Relaxed structures from a DFT study of an O vacancy holding one H in amorphous In-Ga-Zn oxide (In:Ga:Zn = 5:1:6)

They can include metastable forms and reference structures, such as a clean host or a free molecule. Learned potentials proposed many of the starting structures, and made any amorphous part.

A periodic cell (Ga6HIn30O89Zn36, charge +1), relaxed in r2SCAN:
162
Lattice="12.6607 0 0 0 12.6607 0 0 0 12.6607" pbc="T T T"
O 7.809 0.272 0.101
Zn 0.493 7.12 0.075
Zn 2.336 2.269 0.243
O 10.125 3.684 0.214
O 5.705 7.002 0.22
O 2.152 11.972 0.29
O 2.817 4.213 0.531
In 3.811 6.077 0.498
O 11.284 7.986 0.52
Zn 5.48 2.358 0.617
In 2.605 9.876 0.644
O 6.938 3.589 0.726
O 6.911 9.496 0.765
In 6.27 11.499 0.754
In 6.885 5.652 1.277
O 3.29 7.89 1.389
In 11.836 0.186 1.5
O 4.482 10.496 1.543
O 8.658 6.935 1.569
Zn 5.176 8.586 1.564
O 11.841 10.626 1.591
Zn 9.784 10.658 1.635
Zn 8.264 0.818 1.897
O 12.053 2.278 1.917
Ga 10.409 3.154 1.962
O 0.659 6.64 1.973
O 2.391 1.842 2.125
O 4.837 5.213 2.19
Zn 2.429 12.548 2.226
Zn 7.724 8.487 2.321
O 9.956 12.514 2.365
O 5.366 2.448 2.53
Zn 11.699 7.772 2.472
Zn 0.13 4.921 2.564
O 2.092 10.017 2.649
O 6.61 12.532 2.618
O 8.926 2.411 2.693
In 3.458 3.65 2.671
O 10.917 4.611 3.009
Zn 7.225 3.26 3.065
O 6.008 7.784 3.142
O 8.688 9.959 3.117
O 0.557 12.564 3.059
O 7.577 5.171 3.237
Zn 9.465 5.924 3.207
In 2.179 7.79 3.2
Zn 4.073 10.432 3.52
In 0.252 10.461 3.466
O 1.483 4.011 3.562
In 0.688 1.976 3.729
Zn 4.904 6.279 3.83
Zn 7.412 11.263 3.926
O 3.572 12.348 3.877
In 5.246 0.979 3.973
O 10.468 7.457 3.981
O 0.286 8.359 3.999
O 2.992 6.048 4.122
In 10.32 0.075 4.463
O 3.671 8.748 4.567
O 11.093 10.734 4.557
O 11.332 1.897 4.727
O 4.11 2.986 4.718
O 5.803 10.551 4.706
O 6.965 2.552 4.945
Zn 5.835 8.626 4.95
Zn 10.635 3.788 5.017
Zn 7.668 6.119 5.003
In 9.55 9.196 4.993
O 8.351 12.623 4.972
Ga 1.74 5.184 5.188
O 7.777 8.027 5.297
H 3.39 3.215 5.357
O 9.319 5.181 5.431
O 12.487 4.961 5.505
O 1.262 10.665 5.479
In 11.983 7.045 5.565
Zn 2.647 12.093 5.562
Zn 5.673 3.748 5.683
O 5.794 5.691 5.651
Ga 7.531 1.19 6.041
O 5.741 0.491 6.073
Zn 1.627 2.018 6.236
O 1.402 7.018 6.226
In 2.455 8.991 6.224
O 2.325 3.911 6.422
O 11.204 8.757 6.545
In 12.095 10.679 6.496
Zn 5.503 11.22 6.493
Zn 11.714 1.462 6.728
O 8.658 10.275 6.681
O 10.897 12.394 6.676
O 2.887 0.759 7.032
O 10.663 3.118 7.036
O 5.557 8.269 7.048
O 3.575 10.773 6.994
Zn 7.531 8.795 7.212
Zn 9.392 5.476 7.306
Ga 5.322 6.471 7.272
Zn 4.708 1.413 7.479
O 5.325 3.314 7.598
In 12.427 4.202 7.602
O 8.309 1.139 7.713
O 11.234 6.067 7.738
O 0.506 2.194 7.886
O 8.689 7.386 8.03
In 9.192 11.818 7.978
Zn 3.323 4.168 8.054
O 3.737 6.06 8.092
Zn 1.74 6.782 8.19
O 2.566 8.558 8.307
O 6.124 10.686 8.254
O 0.494 11.019 8.324
In 10.711 8.094 8.522
In 2.545 11.955 8.549
O 8.414 4.295 8.612
In 4.501 9.416 8.747
In 9.675 2.549 8.787
Ga 6.596 3.947 8.816
O 6.217 5.81 8.866
O 1.099 5.125 9
O 10.375 10.089 9.152
O 4.752 0.657 9.26
O 0.054 7.832 9.347
O 10.644 0.165 9.438
Ga 11.728 11.366 9.491
Zn 1.469 2.083 9.568
O 3.099 3.263 9.73
O 11.333 3.744 9.736
In 8.02 6.575 9.824
In 6.247 12.034 9.836
Zn 4.552 6.535 9.937
In 11.949 5.835 10
In 1.36 9.307 10.034
O 3.116 10.543 10.041
O 8.246 11.659 9.976
O 5.428 8.225 10.15
O 1.974 0.358 10.258
O 10.213 6.876 10.349
Zn 4.646 2.28 10.431
O 6.42 3.13 10.427
Zn 9.03 9.954 10.69
O 9.337 2.091 10.8
O 12.619 10.781 10.98
In 1.959 4.551 11.095
O 8.194 8.318 11.106
O 3.209 6.188 11.169
In 9.49 0.067 11.435
O 0.976 2.636 11.491
Zn 3.556 12.378 11.493
In 11.536 2.819 11.628
O 5.304 11.537 11.586
Zn 0.712 12.492 11.642
O 8.096 5.598 11.692
In 8.178 3.507 11.759
O 0.192 5.47 11.825
Zn 6.37 8.534 11.782
O 11.594 0.667 12.132
O 1.283 8.793 12.117
O 4.126 1.61 12.203
O 9.9 10.736 12.284
In 9.545 7.13 12.354
Zn 11.798 9.796 12.477

A periodic cell (Ga6HIn30O89Zn36, charge +1), relaxed in HSE06:
162
Lattice="12.6607 0 0 0 12.6607 0 0 0 12.6607" pbc="T T T"
O 7.828 0.215 0.102
Zn 0.499 7.136 0.069
O 10.142 3.613 0.201
O 5.718 6.956 0.245
Zn 2.338 2.293 0.259
O 2.165 11.957 0.274
In 3.818 6.055 0.525
O 11.276 7.989 0.495
O 2.781 4.228 0.581
In 2.621 9.867 0.644
Zn 5.478 2.377 0.663
O 6.934 3.608 0.701
In 6.27 11.463 0.742
O 6.898 9.47 0.757
In 6.883 5.627 1.315
O 3.295 7.866 1.403
In 11.818 0.187 1.505
O 4.483 10.468 1.541
O 8.656 6.917 1.552
Zn 5.178 8.558 1.573
O 11.824 10.627 1.589
Zn 9.774 10.67 1.637
Zn 8.255 0.799 1.89
O 12.055 2.253 1.949
Ga 10.419 3.135 1.96
O 0.645 6.644 1.968
O 2.415 1.837 2.138
O 4.828 5.185 2.215
Zn 2.411 12.545 2.208
Zn 7.724 8.469 2.315
Zn 11.697 7.775 2.448
O 9.955 12.514 2.38
Zn 0.147 4.907 2.539
O 5.409 2.44 2.583
O 2.073 10.008 2.628
O 6.589 12.507 2.598
O 8.915 2.405 2.655
In 3.446 3.64 2.698
O 10.925 4.601 2.985
O 0.551 12.553 3.034
O 8.677 9.951 3.116
Zn 7.262 3.256 3.16
O 7.59 5.176 3.247
Zn 9.483 5.918 3.214
In 2.168 7.796 3.192
O 6.004 7.776 3.163
Zn 4.063 10.418 3.516
In 0.245 10.468 3.454
O 1.477 3.999 3.568
In 0.688 1.949 3.757
Zn 4.878 6.278 3.843
In 5.217 0.931 3.946
Zn 7.406 11.263 3.926
O 3.554 12.331 3.871
O 10.477 7.473 3.967
O 0.284 8.374 3.972
O 2.96 6.065 4.12
In 10.305 0.071 4.474
O 3.649 8.75 4.566
O 11.086 10.74 4.552
O 11.301 1.885 4.737
O 4.117 3.009 4.729
O 5.795 10.561 4.712
Zn 10.634 3.789 5.014
Zn 7.658 6.118 5.012
Zn 5.848 8.641 4.958
In 9.554 9.199 4.983
O 8.336 12.649 4.951
O 7.074 2.667 5.056
Ga 1.731 5.175 5.177
O 7.797 8.032 5.291
H 3.401 3.244 5.363
O 9.341 5.209 5.408
O 12.489 4.995 5.509
In 12.006 7.075 5.523
O 1.235 10.666 5.473
Zn 2.609 12.115 5.556
Zn 5.666 3.754 5.718
O 5.784 5.712 5.666
O 5.736 0.538 6.03
Ga 7.541 1.213 6.042
Zn 1.647 2.032 6.244
O 1.39 7.057 6.216
In 2.444 9.008 6.216
O 2.331 3.932 6.424
O 11.21 8.749 6.532
In 12.077 10.677 6.483
Zn 5.467 11.254 6.484
Zn 11.693 1.467 6.734
O 8.674 10.284 6.681
O 10.894 12.386 6.68
O 3.541 10.789 6.968
O 2.885 0.754 7.061
O 10.663 3.135 7.052
O 5.586 8.287 7.058
Zn 7.572 8.774 7.199
Zn 9.423 5.474 7.282
Ga 5.327 6.497 7.286
Zn 4.71 1.416 7.496
O 5.309 3.336 7.626
In 12.433 4.206 7.591
O 8.334 1.131 7.705
O 11.249 6.048 7.77
O 0.499 2.207 7.877
O 8.726 7.376 8.026
In 9.195 11.819 7.984
Zn 3.305 4.205 8.074
O 3.746 6.087 8.105
Zn 1.714 6.802 8.175
O 2.576 8.574 8.288
O 6.068 10.737 8.253
O 0.467 11.015 8.306
In 10.747 8.076 8.512
In 2.486 11.933 8.529
O 8.402 4.314 8.59
In 4.493 9.436 8.737
In 9.646 2.582 8.783
Ga 6.583 3.984 8.824
O 6.236 5.849 8.871
O 1.097 5.12 8.987
O 10.371 10.044 9.151
O 4.816 0.717 9.286
O 0.086 7.825 9.334
O 10.638 0.106 9.46
Ga 11.716 11.311 9.495
Zn 1.479 2.094 9.564
O 3.09 3.279 9.744
O 11.315 3.732 9.752
In 8.089 6.532 9.801
In 6.238 12.036 9.849
Zn 4.547 6.558 9.944
In 11.953 5.816 9.993
In 1.385 9.286 10.04
O 3.098 10.558 10.003
O 8.228 11.637 9.96
O 1.964 0.357 10.237
O 5.344 8.272 10.186
Zn 4.664 2.324 10.447
O 6.433 3.181 10.434
O 10.252 6.896 10.351
Zn 9.013 9.931 10.675
O 9.309 2.068 10.775
O 12.627 10.739 10.973
In 1.955 4.55 11.108
O 8.188 8.282 11.082
O 3.257 6.122 11.201
In 9.478 0.045 11.412
O 0.969 2.645 11.498
Zn 3.556 12.426 11.486
In 11.532 2.772 11.603
O 5.295 11.575 11.595
Zn 0.719 12.455 11.626
O 8.17 5.573 11.653
In 8.189 3.499 11.761
O 0.213 5.496 11.8
Zn 6.374 8.471 11.778
O 11.601 0.641 12.137
O 1.36 8.772 12.097
O 4.132 1.653 12.219
In 9.541 7.124 12.343
O 9.883 10.725 12.269
Zn 11.75 9.808 12.471

A periodic cell (Ga6HIn30O89Zn36, charge +1), relaxed in r2SCAN:
162
Lattice="12.6607 0 0 0 12.6607 0 0 0 12.6607" pbc="T T T"
Zn 0.471 7.149 0.018
O 10.121 3.688 0.147
O 7.789 0.336 0.168
O 5.699 7.036 0.216
Zn 2.387 2.324 0.264
O 2.161 11.992 0.313
In 3.803 6.099 0.514
O 11.274 8.026 0.497
O 6.936 3.656 0.633
O 2.773 4.27 0.553
In 2.606 9.893 0.641
Zn 5.517 2.394 0.651
O 6.902 9.551 0.765
In 6.257 11.55 0.792
In 6.867 5.667 1.263
O 3.303 7.922 1.395
In 11.829 0.235 1.499
O 8.628 6.985 1.495
O 4.478 10.526 1.543
Zn 5.176 8.616 1.565
O 11.829 10.67 1.588
Zn 9.785 10.719 1.664
Ga 10.383 3.213 1.908
O 0.677 6.703 1.921
Zn 8.236 0.864 1.988
O 12.026 2.322 1.952
O 2.404 1.86 2.132
O 4.832 5.232 2.203
Zn 2.412 12.563 2.246
Zn 7.727 8.538 2.289
Zn 0.17 4.96 2.45
Zn 11.71 7.797 2.447
O 9.966 12.58 2.408
O 5.412 2.526 2.556
O 2.079 10.035 2.64
O 8.901 2.504 2.665
O 6.571 12.585 2.659
In 3.48 3.648 2.773
O 10.913 4.733 2.864
Zn 9.435 6.039 3.101
O 6.028 7.813 3.127
O 8.668 10.01 3.116
O 0.513 12.601 3.088
Zn 7.23 3.32 3.178
O 7.607 5.228 3.216
In 2.178 7.823 3.191
O 1.471 4.083 3.531
Zn 4.102 10.445 3.522
In 0.25 10.481 3.457
In 0.712 2.03 3.714
Zn 4.912 6.325 3.822
O 10.455 7.499 3.945
O 3.557 12.326 3.872
In 5.154 1.056 4.013
O 0.275 8.374 3.984
Zn 7.41 11.335 3.961
O 3.001 6.086 4.128
In 10.376 0.091 4.511
O 3.687 8.763 4.552
O 11.098 10.733 4.556
O 11.18 2.084 4.665
O 5.828 10.556 4.722
O 3.9 2.735 4.793
Zn 10.712 4.097 4.829
O 8.389 0.055 4.948
Zn 5.863 8.637 4.937
O 6.897 2.661 5.024
Zn 7.65 6.089 5.015
In 9.533 9.211 4.968
Ga 1.722 5.243 5.16
O 7.783 8.015 5.305
O 12.438 5.03 5.411
O 9.322 5.227 5.47
O 1.29 10.64 5.475
Zn 5.36 3.706 5.642
O 5.753 5.653 5.618
In 11.979 7.093 5.558
Zn 2.677 12.048 5.573
H 11.158 2.184 5.675
Zn 2.151 2.208 5.934
Ga 7.532 1.261 6.02
O 5.787 0.482 6.082
O 1.39 7.057 6.221
In 2.504 8.983 6.238
In 12.132 10.651 6.486
Zn 5.543 11.226 6.512
O 2.07 4.087 6.571
O 11.175 8.77 6.55
O 8.649 10.326 6.633
O 10.999 12.421 6.623
O 2.931 0.732 6.982
O 5.558 8.267 7.031
O 3.623 10.759 7.018
O 10.934 2.822 7.056
Ga 5.307 6.464 7.231
Zn 7.53 8.836 7.192
Zn 9.405 5.566 7.334
Zn 4.738 1.404 7.466
In 12.605 4.086 7.524
O 5.236 3.327 7.604
Zn 11.912 1.087 7.691
O 8.336 1.151 7.683
O 11.276 6.034 7.725
In 9.225 11.852 7.92
O 0.762 2.137 8.003
O 8.686 7.444 8.036
Zn 3.292 4.192 8.092
O 3.735 6.08 8.084
Zn 1.716 6.784 8.185
O 2.606 8.541 8.317
O 6.184 10.669 8.279
O 0.535 11.039 8.318
O 8.403 4.263 8.45
In 10.723 8.109 8.534
In 2.622 11.985 8.567
In 9.659 2.606 8.715
Ga 6.598 3.951 8.73
O 6.22 5.801 8.807
In 4.549 9.393 8.756
O 1.107 5.133 9.035
O 10.374 10.135 9.132
O 10.851 0.24 9.256
O 4.768 0.66 9.257
O 0.068 7.862 9.32
Ga 11.766 11.331 9.502
Zn 1.63 2.099 9.678
O 11.316 3.733 9.697
O 3.18 3.344 9.816
In 7.879 6.747 9.818
In 6.294 12.061 9.83
In 11.916 5.804 9.924
Zn 4.543 6.527 9.917
In 1.405 9.304 10.025
O 3.173 10.519 10.037
O 8.33 11.774 9.959
O 5.584 8.155 10.094
O 2.051 0.331 10.315
O 6.484 3.117 10.34
O 10.213 6.912 10.306
Zn 4.711 2.302 10.446
O 9.343 2.086 10.738
Zn 9.049 10.038 10.691
O 12.639 10.792 10.998
In 1.944 4.611 11.121
O 8.221 8.413 11.128
O 3.208 6.253 11.178
In 9.45 0.141 11.525
O 1 2.655 11.529
Zn 3.603 12.406 11.541
In 11.554 2.833 11.574
O 8.094 5.65 11.6
O 5.353 11.562 11.583
In 8.187 3.554 11.68
Zn 0.733 12.509 11.661
O 0.134 5.492 11.794
Zn 6.38 8.577 11.802
O 11.586 0.69 12.117
O 1.305 8.808 12.1
O 4.173 1.639 12.223
In 9.561 7.14 12.298
O 9.896 10.818 12.296
Zn 11.788 9.83 12.485

A periodic cell (Ga6HIn30O89Zn36, charge +1), relaxed in HSE06:
162
Lattice="12.6607 0 0 0 12.6607 0 0 0 12.6607" pbc="T T T"
Zn 0.495 7.169 0.016
O 10.147 3.595 0.147
O 7.823 0.268 0.163
O 5.714 6.979 0.238
Zn 2.401 2.347 0.287
O 2.186 11.971 0.288
In 3.812 6.072 0.538
O 11.273 8.029 0.464
O 6.909 3.697 0.583
O 2.744 4.282 0.59
In 2.633 9.879 0.641
Zn 5.522 2.408 0.678
O 6.895 9.514 0.737
In 6.264 11.508 0.771
In 6.855 5.643 1.327
O 3.311 7.892 1.41
In 11.815 0.242 1.518
O 8.623 6.971 1.483
O 4.488 10.49 1.535
Zn 5.184 8.58 1.561
O 11.81 10.675 1.583
Zn 9.776 10.738 1.666
Ga 10.403 3.186 1.917
O 0.673 6.705 1.919
Zn 8.217 0.845 1.975
O 12.041 2.296 2.013
O 2.455 1.847 2.153
O 4.817 5.213 2.242
Zn 2.414 12.545 2.216
Zn 7.721 8.527 2.281
Zn 0.208 4.935 2.401
Zn 11.716 7.806 2.408
O 9.966 12.584 2.429
O 5.506 2.505 2.579
O 8.889 2.495 2.611
O 2.07 10.028 2.615
O 6.546 12.556 2.627
In 3.505 3.627 2.815
O 10.932 4.731 2.824
O 0.537 12.585 3.042
Zn 9.458 6.04 3.098
O 6.021 7.801 3.144
O 8.655 10.008 3.11
O 7.631 5.222 3.23
In 2.176 7.826 3.188
Zn 7.287 3.304 3.286
In 0.252 10.496 3.439
O 1.479 4.061 3.519
Zn 4.103 10.432 3.517
In 0.77 1.989 3.763
Zn 4.871 6.331 3.852
O 10.469 7.531 3.912
O 0.281 8.403 3.941
Zn 7.39 11.344 3.949
O 3.544 12.309 3.866
In 5.095 1.05 3.99
O 2.958 6.104 4.158
In 10.34 0.101 4.529
O 11.096 10.755 4.544
O 3.667 8.764 4.554
O 11.068 2.095 4.713
O 5.819 10.563 4.729
O 3.981 2.779 4.755
Zn 10.745 4.112 4.782
O 8.357 0.069 4.946
Zn 5.882 8.651 4.945
In 9.541 9.222 4.949
Zn 7.65 6.09 5.019
Ga 1.707 5.176 5.134
O 7.056 2.805 5.172
O 7.81 8.023 5.286
O 12.435 5.075 5.399
O 9.369 5.273 5.421
In 12.021 7.14 5.478
O 1.265 10.647 5.465
O 5.754 5.694 5.637
Zn 2.65 12.069 5.564
H 11.043 2.196 5.713
Zn 5.401 3.717 5.656
O 5.769 0.546 6.038
Ga 7.535 1.285 6.033
Zn 1.818 2.114 6.162
O 1.367 7.114 6.224
In 2.485 8.998 6.229
O 11.196 8.761 6.526
In 12.112 10.66 6.464
Zn 5.514 11.275 6.496
O 2.021 4.075 6.586
O 8.673 10.317 6.637
O 10.972 12.41 6.633
O 2.914 0.722 7.019
O 5.601 8.292 7.042
O 3.593 10.772 6.99
O 10.913 2.832 7.122
Zn 7.582 8.798 7.174
Zn 9.454 5.552 7.281
Ga 5.318 6.498 7.253
Zn 4.715 1.436 7.462
In 12.568 4.125 7.544
O 5.224 3.369 7.622
O 8.349 1.139 7.691
Zn 11.839 1.094 7.732
O 11.298 5.985 7.781
In 9.214 11.842 7.927
O 0.728 2.138 8
O 8.755 7.42 8.009
Zn 3.277 4.223 8.084
O 3.745 6.1 8.089
Zn 1.69 6.802 8.169
O 2.617 8.559 8.301
O 6.137 10.742 8.267
O 0.506 11.052 8.285
O 8.398 4.319 8.46
In 10.781 8.089 8.509
In 2.558 11.961 8.547
In 9.609 2.638 8.737
Ga 6.58 4.004 8.737
In 4.538 9.441 8.729
O 6.245 5.861 8.828
O 1.101 5.132 9.044
O 10.374 10.091 9.124
O 10.846 0.19 9.285
O 4.822 0.728 9.264
O 0.103 7.86 9.312
Ga 11.758 11.279 9.493
Zn 1.643 2.111 9.679
O 11.294 3.723 9.74
O 3.169 3.357 9.811
In 8.04 6.627 9.771
In 6.286 12.084 9.83
Zn 4.523 6.571 9.923
O 8.314 11.743 9.946
In 11.925 5.787 9.954
In 1.439 9.281 10.031
O 3.148 10.549 9.999
O 5.422 8.245 10.144
O 2.033 0.334 10.289
O 6.505 3.164 10.336
O 10.269 6.951 10.311
Zn 4.731 2.349 10.446
O 9.312 2.051 10.727
Zn 9.023 9.994 10.663
O 12.646 10.748 10.981
In 1.946 4.607 11.133
O 8.2 8.348 11.065
O 3.24 6.195 11.212
In 9.45 0.106 11.496
O 1 2.659 11.538
Zn 3.605 12.456 11.522
In 11.562 2.778 11.566
O 8.217 5.606 11.56
O 5.353 11.619 11.584
Zn 0.745 12.461 11.647
In 8.207 3.533 11.698
O 0.161 5.508 11.799
Zn 6.379 8.498 11.777
O 11.596 0.655 12.133
O 1.393 8.786 12.078
O 4.179 1.684 12.222
In 9.552 7.152 12.293
O 9.878 10.79 12.267
Zn 11.735 9.849 12.472

A periodic cell (Ga6HIn30O89Zn36, charge +1), relaxed in r2SCAN:
162
Lattice="12.6607 0 0 0 12.6607 0 0 0 12.6607" pbc="T T T"
O 7.787 0.293 0.118
Zn 0.486 7.131 0.062
O 10.1 3.732 0.21
Zn 2.395 2.273 0.269
O 5.725 7.005 0.256
O 2.16 11.956 0.315
In 3.836 6.075 0.534
O 11.279 7.986 0.504
Zn 5.523 2.353 0.617
O 2.848 4.217 0.558
O 6.95 3.612 0.679
In 2.616 9.862 0.653
O 6.919 9.506 0.78
In 6.268 11.506 0.778
In 6.896 5.635 1.3
O 3.307 7.893 1.409
In 11.783 0.152 1.483
O 8.664 6.923 1.556
Zn 5.188 8.597 1.586
O 4.484 10.501 1.565
O 11.797 10.597 1.606
Zn 9.737 10.655 1.642
Zn 8.234 0.838 1.92
O 11.994 2.264 1.852
Ga 10.369 3.185 1.952
O 0.664 6.679 1.973
O 2.408 1.824 2.131
O 4.853 5.209 2.23
Zn 7.736 8.474 2.321
Zn 2.419 12.521 2.252
O 9.92 12.512 2.379
O 5.417 2.468 2.523
Zn 11.693 7.805 2.457
Zn 0.126 4.987 2.618
O 2.075 10.029 2.649
O 6.587 12.544 2.643
O 8.916 2.422 2.719
In 3.499 3.621 2.727
O 10.917 4.617 3.003
O 0.521 12.565 3.034
O 8.658 9.965 3.135
Zn 7.231 3.271 3.156
Zn 9.468 5.942 3.224
In 2.183 7.819 3.208
O 6.02 7.797 3.16
O 7.6 5.178 3.259
Zn 4.09 10.444 3.546
In 0.234 10.467 3.473
In 0.643 2.002 3.596
O 1.504 4.039 3.556
Zn 4.927 6.295 3.848
O 3.555 12.334 3.905
In 5.205 1.013 3.994
O 10.459 7.487 3.963
O 0.283 8.372 4.004
Zn 7.404 11.293 3.953
O 3.01 6.083 4.145
In 10.319 0.082 4.471
O 3.67 8.77 4.58
O 11.079 10.735 4.572
O 11.389 1.896 4.716
O 4.006 2.771 4.747
O 5.815 10.547 4.736
O 8.348 0.008 4.978
O 6.922 2.614 5.017
Zn 10.695 3.821 5.024
Zn 5.86 8.626 4.966
In 9.53 9.201 4.997
Zn 7.669 6.063 5.058
Ga 1.741 5.258 5.186
O 7.785 7.99 5.322
O 12.471 5.04 5.395
O 9.352 5.175 5.458
In 11.98 7.091 5.548
O 1.244 10.675 5.482
Zn 2.334 2.285 5.602
Zn 2.608 12.115 5.59
Zn 5.451 3.699 5.671
O 5.769 5.644 5.65
O 5.744 0.491 6.113
Ga 7.52 1.229 6.057
O 1.396 7.049 6.245
In 2.463 9.021 6.237
In 12.091 10.673 6.516
Zn 5.505 11.221 6.514
O 2.06 4.021 6.568
O 11.187 8.759 6.562
Zn 11.809 1.454 6.667
O 8.638 10.293 6.677
O 10.929 12.413 6.67
O 2.768 0.87 7.034
O 3.554 10.851 6.986
O 10.863 3.127 7.055
O 5.565 8.249 7.058
Zn 7.549 8.78 7.217
Zn 9.453 5.449 7.338
Ga 5.32 6.448 7.264
Zn 4.67 1.409 7.477
In 12.632 4.209 7.496
H 1.397 1.636 7.555
O 5.255 3.31 7.625
O 8.365 1.166 7.698
O 11.297 6.024 7.758
O 0.585 1.999 8
O 8.723 7.384 8.033
In 9.199 11.836 7.966
Zn 3.288 4.178 8.102
O 3.741 6.059 8.111
Zn 1.729 6.808 8.216
O 2.599 8.573 8.304
O 6.103 10.663 8.277
O 0.515 11.027 8.342
In 10.746 8.078 8.547
O 8.457 4.215 8.561
In 2.606 11.968 8.591
In 9.78 2.522 8.784
Ga 6.634 3.908 8.762
O 6.248 5.768 8.826
In 4.53 9.364 8.79
O 1.135 5.116 9.034
O 10.389 10.092 9.146
O 4.694 0.614 9.246
O 0.094 7.815 9.341
O 10.641 0.173 9.425
Ga 11.735 11.38 9.493
Zn 1.471 2.083 9.772
O 3.086 3.259 9.781
O 11.422 3.646 9.767
In 7.977 6.64 9.815
In 6.229 12.024 9.843
Zn 4.594 6.483 9.946
In 11.939 5.757 9.968
In 1.365 9.315 10.037
O 8.237 11.671 9.963
O 5.538 8.151 10.136
O 3.147 10.512 10.061
O 1.986 0.32 10.314
O 10.231 6.848 10.336
Zn 4.656 2.272 10.422
O 6.434 3.089 10.374
Zn 9.045 9.972 10.681
O 9.35 2.095 10.806
O 12.601 10.763 10.989
O 8.233 8.336 11.125
In 1.968 4.58 11.153
O 3.254 6.191 11.194
In 9.46 0.081 11.436
Zn 3.569 12.373 11.547
O 0.985 2.655 11.598
O 8.082 5.612 11.64
O 5.311 11.526 11.601
In 11.535 2.806 11.697
In 8.17 3.526 11.704
Zn 0.713 12.443 11.686
O 0.181 5.482 11.82
Zn 6.405 8.519 11.812
O 11.591 0.644 12.119
O 1.307 8.789 12.113
O 4.163 1.604 12.206
In 9.561 7.088 12.339
O 9.878 10.764 12.292
Zn 11.756 9.795 12.476

A periodic cell (Ga6HIn30O89Zn36, charge +1), relaxed in HSE06:
162
Lattice="12.6607 0 0 0 12.6607 0 0 0 12.6607" pbc="T T T"
O 7.814 0.23 0.122
Zn 0.498 7.153 0.05
O 10.112 3.631 0.207
Zn 2.388 2.294 0.288
O 5.741 6.956 0.279
O 2.176 11.941 0.3
O 11.273 7.989 0.475
O 6.931 3.632 0.647
O 2.818 4.229 0.6
In 3.843 6.055 0.56
Zn 5.505 2.379 0.664
In 2.638 9.855 0.652
O 6.911 9.478 0.767
In 6.269 11.471 0.77
In 6.894 5.607 1.339
O 3.319 7.871 1.422
In 11.768 0.156 1.498
O 8.662 6.907 1.54
Zn 5.195 8.568 1.592
O 4.49 10.471 1.565
O 11.775 10.601 1.604
Zn 9.724 10.672 1.645
Zn 8.219 0.823 1.916
O 12.008 2.239 1.902
Ga 10.385 3.154 1.962
O 0.653 6.687 1.962
O 2.432 1.82 2.146
Zn 2.404 12.519 2.236
O 4.842 5.183 2.257
Zn 7.736 8.458 2.315
Zn 11.693 7.808 2.428
O 9.918 12.515 2.396
O 5.457 2.468 2.574
Zn 0.152 4.967 2.571
O 2.055 10.02 2.625
O 6.558 12.529 2.624
O 8.902 2.417 2.69
In 3.489 3.609 2.754
O 10.931 4.611 2.972
O 0.518 12.549 3.012
O 8.644 9.961 3.135
Zn 9.488 5.934 3.228
In 2.177 7.831 3.197
O 6.019 7.79 3.183
Zn 7.267 3.266 3.252
O 7.612 5.182 3.267
Zn 4.087 10.438 3.544
In 0.226 10.474 3.46
O 1.506 4.042 3.558
In 0.649 1.966 3.651
Zn 4.902 6.298 3.859
O 10.465 7.507 3.943
Zn 7.39 11.301 3.948
O 3.538 12.321 3.901
In 5.158 0.991 3.98
O 0.282 8.39 3.972
O 2.985 6.114 4.147
In 10.297 0.079 4.486
O 3.647 8.781 4.579
O 11.07 10.743 4.568
O 11.342 1.887 4.722
O 5.808 10.555 4.744
O 4.02 2.769 4.761
O 8.328 0.029 4.967
Zn 10.707 3.828 5.012
Zn 5.879 8.641 4.978
In 9.535 9.209 4.987
O 7.02 2.722 5.132
Zn 7.657 6.064 5.061
Ga 1.731 5.258 5.166
O 7.809 7.997 5.318
O 12.465 5.074 5.392
O 9.371 5.2 5.425
In 12.004 7.126 5.495
O 1.214 10.678 5.475
Zn 2.324 2.297 5.611
Zn 2.56 12.147 5.581
Zn 5.455 3.701 5.701
O 5.759 5.664 5.667
O 5.737 0.537 6.082
Ga 7.526 1.248 6.064
O 1.383 7.082 6.229
In 2.448 9.043 6.224
O 11.201 8.752 6.548
In 12.073 10.676 6.505
Zn 5.464 11.26 6.504
O 2.059 4.049 6.562
Zn 11.801 1.463 6.666
O 8.666 10.296 6.688
O 10.927 12.411 6.674
O 3.517 10.876 6.961
O 2.765 0.875 7.067
O 10.872 3.147 7.072
O 5.6 8.264 7.068
Zn 7.594 8.759 7.21
Zn 9.491 5.456 7.298
Ga 5.327 6.471 7.282
Zn 4.668 1.415 7.498
In 12.644 4.226 7.471
H 1.393 1.649 7.561
O 8.394 1.165 7.693
O 5.241 3.335 7.652
O 11.316 6.005 7.79
O 0.585 2.02 7.996
O 8.77 7.368 8.023
In 9.206 11.84 7.976
Zn 3.263 4.214 8.124
O 3.752 6.084 8.126
Zn 1.707 6.826 8.197
O 2.607 8.59 8.274
O 6.051 10.71 8.269
O 0.488 11.022 8.325
O 8.446 4.257 8.546
In 10.793 8.056 8.534
In 2.549 11.957 8.568
In 9.75 2.569 8.776
Ga 6.618 3.949 8.771
O 6.266 5.813 8.843
In 4.516 9.39 8.77
O 1.131 5.107 9.02
O 10.389 10.036 9.152
O 4.743 0.663 9.275
O 0.13 7.812 9.329
O 10.635 0.101 9.454
Ga 11.725 11.314 9.501
Zn 1.484 2.094 9.773
O 3.081 3.277 9.799
O 11.384 3.64 9.795
In 8.086 6.553 9.783
O 8.214 11.644 9.947
In 6.214 12.018 9.854
In 11.948 5.73 9.968
Zn 4.586 6.514 9.958
In 1.396 9.296 10.042
O 3.128 10.534 10.016
O 5.415 8.219 10.184
O 1.974 0.321 10.295
O 10.28 6.866 10.34
Zn 4.674 2.31 10.435
O 6.449 3.132 10.377
Zn 9.018 9.938 10.658
O 9.317 2.061 10.772
O 12.612 10.719 10.988
O 8.218 8.282 11.082
In 1.969 4.576 11.174
O 3.293 6.128 11.228
In 9.448 0.051 11.409
Zn 3.569 12.423 11.536
O 0.972 2.66 11.602
O 8.176 5.57 11.606
O 5.303 11.565 11.614
In 11.528 2.747 11.673
In 8.182 3.499 11.715
Zn 0.722 12.405 11.674
O 0.206 5.505 11.802
Zn 6.408 8.454 11.801
O 11.597 0.613 12.133
O 1.401 8.762 12.088
O 4.161 1.646 12.217
In 9.555 7.09 12.328
O 9.852 10.741 12.273
Zn 11.698 9.813 12.47
